Relaxed point defects in Mo3Si4 (I4/mmm)

Each is one defect in a periodic cell, named by the atoms that it adds and removes. Nearby atoms may have rearranged, and its site needn't be the most stable one. Unless it was free, the lattice is the bulk crystal's, which may come from another functional.

One interstitial Cl atom (ClMo30Si40), relaxed in r2SCAN with the lattice free:
71
Lattice="-9.639 3.2032 -0.0017 -3.2129 -9.6093 0.004 1.6068 4.8007 9.5266" pbc="T T T"
Mo -6.425 -3.236 0.005
Mo -3.221 -3.242 0.018
Mo -9.628 -0.037 0.013
Mo -3.218 -6.444 0.056
Si -5.284 -8.055 1.287
Si -10.785 -4.837 1.284
Si -7.989 -4.829 1.306
Si -4.845 -4.829 1.297
Si -1.626 -1.658 1.293
Si -11.221 -1.615 1.306
Si -8.018 -1.625 1.302
Si -4.826 -1.648 1.299
Si -8.005 1.546 1.289
Si -4.861 1.555 1.3
Si -3.214 -8.28 1.961
Si -6.471 -6.389 2.724
Si -3.25 -3.254 2.666
Si -9.591 -3.166 2.714
Si -6.43 -3.221 2.685
Si -9.62 -0.067 2.693
Si -6.389 -0.08 2.664
Si -3.254 -0.095 2.734
Si -6.387 3.128 2.735
Si -3.217 -6.174 2.787
Cl -9.636 2.876 3.446
Mo -11.164 -4.773 3.908
Mo -8.03 -4.818 3.923
Mo -4.864 -4.812 3.948
Mo -4.828 -1.658 3.926
Mo -1.724 -1.742 3.927
Mo -11.217 -1.607 3.948
Mo -8.007 -1.631 3.924
Mo -7.905 1.459 3.919
Mo -4.815 1.556 3.919
Mo -1.686 1.627 3.903
Mo -3.214 -6.427 5.638
Mo -9.637 -3.242 5.613
Mo -6.435 -3.246 5.621
Mo -6.4 -0.055 5.634
Mo -3.231 -0.04 5.639
Mo -6.395 3.176 5.629
Mo -3.217 3.152 5.61
Mo -3.236 -3.253 5.658
Mo -9.627 -0.066 5.651
Mo -9.636 3.158 5.761
Si -4.825 -4.857 6.848
Si -8.025 -1.633 6.844
Si -8.019 1.571 6.842
Si -4.815 1.557 6.843
Si -1.599 1.558 6.849
Si -4.82 4.767 6.838
Si -11.245 -1.64 6.853
Si -4.819 -1.642 6.85
Si -1.604 -1.641 6.858
Si -8.036 4.765 6.853
Si -6.424 -3.264 8.197
Si -3.21 -3.244 8.23
Si -3.206 -0.052 8.228
Si -9.638 -0.037 8.225
Si -6.424 -0.02 8.201
Si -3.23 3.134 8.205
Si -6.406 3.184 8.209
Si 0.005 3.159 8.222
Si -6.427 6.367 8.215
Si -9.641 3.154 8.27
Mo -7.983 -1.663 9.496
Mo -4.852 -1.618 9.511
Mo -7.985 1.592 9.522
Mo -1.658 4.732 9.493
Mo -4.813 4.762 9.522
Mo -8.031 7.974 9.472
